Relaxed point defects in MgGa2N2 (R-3m)

Each is one defect in a periodic cell, named by the atoms that it adds and removes. Nearby atoms may have rearranged, and its site needn't be the most stable one. Unless it was free, the lattice is the bulk crystal's, which may come from another functional.

One interstitial H atom (Ga14HMg7N14, net moment 1 μB), relaxed in r2SCAN with the lattice free:
36
Lattice="7.7086 2.6703 0.0002 1.5416 8.0112 0.0002 12.3338 14.2421 7.0892" pbc="T T T"
Mg 1.544 2.665 0.034
Mg 4.623 2.677 0.034
Mg 3.088 5.341 0.034
Mg 4.635 8.016 0.034
Mg 7.71 8.013 0.035
Mg 9.254 10.685 0.035
Mg 6.17 5.343 0.057
N 3.088 3.559 1.408
N 4.633 6.23 1.411
N 7.707 6.23 1.411
N 6.166 8.903 1.408
N 9.253 8.903 1.401
N 7.711 11.579 1.411
N 10.797 11.577 1.408
Ga 9.253 7.109 2.33
Ga 7.7 9.801 2.33
Ga 10.808 9.8 2.329
Ga 6.171 7.126 2.359
Ga 6.166 12.463 2.359
Ga 9.256 12.461 2.359
Ga 12.337 12.464 2.361
H 9.259 8.907 3.892
Ga 15.45 12.448 4.829
Ga 9.258 12.467 4.823
Ga 12.337 12.464 4.819
Ga 13.879 15.129 4.823
Ga 10.795 15.168 4.829
Ga 12.308 17.787 4.83
Ga 15.415 17.807 4.822
N 10.797 13.359 5.761
N 13.883 13.35 5.762
N 12.353 16.014 5.793
N 15.42 16.024 5.757
N 13.873 18.693 5.761
N 16.945 18.686 5.793
N 18.505 21.385 5.794
